Relaxed structures from a DFT study of CH2CCH adsorbed on Ir(111)

They can include metastable forms and reference structures, such as a clean host or a free molecule. Learned potentials proposed many of the starting structures, and made any amorphous part.

A slab (C3H3Ir96), relaxed in rev-vdW-DF2 with the first 64 atoms held:
102
Lattice="10.9144 0 0 -5.4572 9.4522 0 0 0 27.5" pbc="T T F"
Ir 1.364 0.788 6
Ir 4.093 0.788 6
Ir 6.822 0.788 6
Ir 9.55 0.788 6
Ir 0 3.151 6
Ir 2.729 3.151 6
Ir 5.457 3.151 6
Ir 8.186 3.151 6
Ir -1.364 5.514 6
Ir 1.364 5.514 6
Ir 4.093 5.514 6
Ir 6.822 5.514 6
Ir -2.729 7.877 6
Ir 0 7.877 6
Ir 2.729 7.877 6
Ir 5.457 7.877 6
Ir 0 0 8.228
Ir 2.729 0 8.228
Ir 5.457 0 8.228
Ir 8.186 0 8.228
Ir -1.364 2.363 8.228
Ir 1.364 2.363 8.228
Ir 4.093 2.363 8.228
Ir 6.822 2.363 8.228
Ir -2.729 4.726 8.228
Ir 0 4.726 8.228
Ir 2.729 4.726 8.228
Ir 5.457 4.726 8.228
Ir -4.093 7.089 8.228
Ir -1.364 7.089 8.228
Ir 1.364 7.089 8.228
Ir 4.093 7.089 8.228
Ir 0 1.575 10.456
Ir 2.729 1.575 10.456
Ir 5.457 1.575 10.456
Ir 8.186 1.575 10.456
Ir -1.364 3.938 10.456
Ir 1.364 3.938 10.456
Ir 4.093 3.938 10.456
Ir 6.822 3.938 10.456
Ir -2.729 6.301 10.456
Ir 0 6.301 10.456
Ir 2.729 6.301 10.456
Ir 5.457 6.301 10.456
Ir -4.093 8.665 10.456
Ir -1.364 8.665 10.456
Ir 1.364 8.665 10.456
Ir 4.093 8.665 10.456
Ir 1.364 0.788 12.684
Ir 4.093 0.788 12.684
Ir 6.822 0.788 12.684
Ir 9.55 0.788 12.684
Ir 0 3.151 12.684
Ir 2.729 3.151 12.684
Ir 5.457 3.151 12.684
Ir 8.186 3.151 12.684
Ir -1.364 5.514 12.684
Ir 1.364 5.514 12.684
Ir 4.093 5.514 12.684
Ir 6.822 5.514 12.684
Ir -2.729 7.877 12.684
Ir 0 7.877 12.684
Ir 2.729 7.877 12.684
Ir 5.457 7.877 12.684
Ir 5.459 0.001 14.895
Ir 8.195 0.005 14.908
Ir -1.362 2.358 14.908
Ir 1.366 2.352 14.895
Ir 4.098 2.356 14.905
Ir 6.827 2.377 14.903
Ir 0.001 4.725 14.899
Ir 2.735 4.724 14.894
Ir 5.474 4.724 14.909
Ir 8.181 4.722 14.903
Ir -4.086 7.085 14.904
Ir -1.365 7.094 14.883
Ir 1.367 7.091 14.901
Ir 4.104 7.086 14.907
Ir -5.445 9.434 14.91
Ir -2.739 9.433 14.915
Ir 0.012 1.562 17.085
Ir 2.732 1.562 17.079
Ir 5.468 1.571 17.079
Ir 8.179 1.588 17.087
Ir -1.331 3.911 17.086
Ir 1.368 3.929 17.076
Ir 4.05 3.897 17.078
Ir -2.639 6.272 17.117
Ir 0.014 6.305 17.079
Ir 2.724 6.293 17.073
Ir 5.403 6.276 17.147
Ir -1.325 8.674 17.071
Ir 1.377 8.664 17.081
Ir 4.087 8.664 17.073
Ir 6.832 3.932 17.239
Ir -4.08 8.686 17.227
C 7.001 6.453 18.675
C 6.316 5.217 18.788
C -4 7.814 19.217
H 5.745 4.885 19.663
H -3.084 8.178 19.699
H 6.012 8.04 19.802

A slab (C3H3Ir96), relaxed in rev-vdW-DF2 with the first 64 atoms held:
102
Lattice="10.9144 0 0 -5.4572 9.4522 0 0 0 27.5" pbc="T T F"
Ir 1.364 0.788 6
Ir 4.093 0.788 6
Ir 6.822 0.788 6
Ir 9.55 0.788 6
Ir 0 3.151 6
Ir 2.729 3.151 6
Ir 5.457 3.151 6
Ir 8.186 3.151 6
Ir -1.364 5.514 6
Ir 1.364 5.514 6
Ir 4.093 5.514 6
Ir 6.822 5.514 6
Ir -2.729 7.877 6
Ir 0 7.877 6
Ir 2.729 7.877 6
Ir 5.457 7.877 6
Ir 0 0 8.228
Ir 2.729 0 8.228
Ir 5.457 0 8.228
Ir 8.186 0 8.228
Ir -1.364 2.363 8.228
Ir 1.364 2.363 8.228
Ir 4.093 2.363 8.228
Ir 6.822 2.363 8.228
Ir -2.729 4.726 8.228
Ir 0 4.726 8.228
Ir 2.729 4.726 8.228
Ir 5.457 4.726 8.228
Ir -4.093 7.089 8.228
Ir -1.364 7.089 8.228
Ir 1.364 7.089 8.228
Ir 4.093 7.089 8.228
Ir 0 1.575 10.456
Ir 2.729 1.575 10.456
Ir 5.457 1.575 10.456
Ir 8.186 1.575 10.456
Ir -1.364 3.938 10.456
Ir 1.364 3.938 10.456
Ir 4.093 3.938 10.456
Ir 6.822 3.938 10.456
Ir -2.729 6.301 10.456
Ir 0 6.301 10.456
Ir 2.729 6.301 10.456
Ir 5.457 6.301 10.456
Ir -4.093 8.665 10.456
Ir -1.364 8.665 10.456
Ir 1.364 8.665 10.456
Ir 4.093 8.665 10.456
Ir 1.364 0.788 12.684
Ir 4.093 0.788 12.684
Ir 6.822 0.788 12.684
Ir 9.55 0.788 12.684
Ir 0 3.151 12.684
Ir 2.729 3.151 12.684
Ir 5.457 3.151 12.684
Ir 8.186 3.151 12.684
Ir -1.364 5.514 12.684
Ir 1.364 5.514 12.684
Ir 4.093 5.514 12.684
Ir 6.822 5.514 12.684
Ir -2.729 7.877 12.684
Ir 0 7.877 12.684
Ir 2.729 7.877 12.684
Ir 5.457 7.877 12.684
Ir 8.191 0.013 14.902
Ir 1.365 2.361 14.899
Ir 4.099 2.361 14.894
Ir 6.838 2.36 14.909
Ir 9.545 2.358 14.903
Ir -2.722 4.722 14.904
Ir -0.001 4.731 14.882
Ir 2.731 4.728 14.901
Ir 5.469 4.722 14.908
Ir -4.081 7.071 14.91
Ir -1.375 7.069 14.915
Ir 1.366 7.09 14.895
Ir 4.102 7.094 14.908
Ir -2.728 9.44 14.895
Ir 0.005 9.445 14.905
Ir 5.459 9.446 14.908
Ir 0.033 1.547 17.087
Ir 5.414 1.534 17.078
Ir 2.732 1.565 17.076
Ir -1.276 3.908 17.117
Ir 1.378 3.942 17.079
Ir 4.088 3.929 17.074
Ir 6.768 3.911 17.147
Ir 0.039 6.31 17.071
Ir 2.741 6.3 17.081
Ir 5.451 6.3 17.074
Ir -4.081 8.651 17.085
Ir -1.362 8.651 17.079
Ir 1.375 8.659 17.079
Ir 4.086 8.676 17.087
Ir 8.195 1.569 17.239
Ir -2.715 6.322 17.227
C 8.367 4.089 18.676
C 7.681 2.853 18.789
C -2.638 5.452 19.216
H 7.109 2.523 19.664
H -1.727 5.815 19.706
H 7.369 5.675 19.795

A slab (C3H3Ir96), relaxed in rev-vdW-DF2 with the first 64 atoms held:
102
Lattice="10.9144 0 0 -5.4572 9.4522 0 0 0 27.5" pbc="T T F"
Ir 1.364 0.788 6
Ir 4.093 0.788 6
Ir 6.822 0.788 6
Ir 9.55 0.788 6
Ir 0 3.151 6
Ir 2.729 3.151 6
Ir 5.457 3.151 6
Ir 8.186 3.151 6
Ir -1.364 5.514 6
Ir 1.364 5.514 6
Ir 4.093 5.514 6
Ir 6.822 5.514 6
Ir -2.729 7.877 6
Ir 0 7.877 6
Ir 2.729 7.877 6
Ir 5.457 7.877 6
Ir 0 0 8.228
Ir 2.729 0 8.228
Ir 5.457 0 8.228
Ir 8.186 0 8.228
Ir -1.364 2.363 8.228
Ir 1.364 2.363 8.228
Ir 4.093 2.363 8.228
Ir 6.822 2.363 8.228
Ir -2.729 4.726 8.228
Ir 0 4.726 8.228
Ir 2.729 4.726 8.228
Ir 5.457 4.726 8.228
Ir -4.093 7.089 8.228
Ir -1.364 7.089 8.228
Ir 1.364 7.089 8.228
Ir 4.093 7.089 8.228
Ir 0 1.575 10.456
Ir 2.729 1.575 10.456
Ir 5.457 1.575 10.456
Ir 8.186 1.575 10.456
Ir -1.364 3.938 10.456
Ir 1.364 3.938 10.456
Ir 4.093 3.938 10.456
Ir 6.822 3.938 10.456
Ir -2.729 6.301 10.456
Ir 0 6.301 10.456
Ir 2.729 6.301 10.456
Ir 5.457 6.301 10.456
Ir -4.093 8.665 10.456
Ir -1.364 8.665 10.456
Ir 1.364 8.665 10.456
Ir 4.093 8.665 10.456
Ir 1.364 0.788 12.684
Ir 4.093 0.788 12.684
Ir 6.822 0.788 12.684
Ir 9.55 0.788 12.684
Ir 0 3.151 12.684
Ir 2.729 3.151 12.684
Ir 5.457 3.151 12.684
Ir 8.186 3.151 12.684
Ir -1.364 5.514 12.684
Ir 1.364 5.514 12.684
Ir 4.093 5.514 12.684
Ir 6.822 5.514 12.684
Ir -2.729 7.877 12.684
Ir 0 7.877 12.684
Ir 2.729 7.877 12.684
Ir 5.457 7.877 12.684
Ir 2.735 0.005 14.89
Ir 10.9 0 14.896
Ir -1.367 2.368 14.902
Ir 1.365 2.379 14.894
Ir 4.096 2.366 14.905
Ir 6.825 2.356 14.896
Ir -2.721 4.73 14.892
Ir 2.727 4.731 14.894
Ir 5.46 4.725 14.892
Ir 0.007 4.753 14.938
Ir -4.089 7.092 14.902
Ir -1.347 7.088 14.911
Ir 1.371 7.085 14.912
Ir 4.085 7.082 14.903
Ir 0.019 9.438 14.915
Ir 2.718 9.439 14.909
Ir 0.012 1.583 17.078
Ir 2.726 1.583 17.079
Ir 5.465 1.586 17.085
Ir 8.191 1.575 17.083
Ir -1.367 3.921 17.081
Ir 1.382 3.922 17.079
Ir 4.106 3.932 17.079
Ir 6.834 3.928 17.078
Ir -2.749 6.293 17.074
Ir 2.823 6.267 17.149
Ir 5.5 6.29 17.08
Ir -4.092 8.673 17.074
Ir -1.413 8.709 17.055
Ir 4.147 8.685 17.069
Ir -0.046 6.265 17.226
Ir 1.332 8.703 17.249
C 2.325 7.344 18.765
C 0.925 7.389 18.782
C -0.193 6.766 19.377
H -1.11 7.327 19.564
H 2.958 7.668 19.598
H -0.004 5.924 20.05
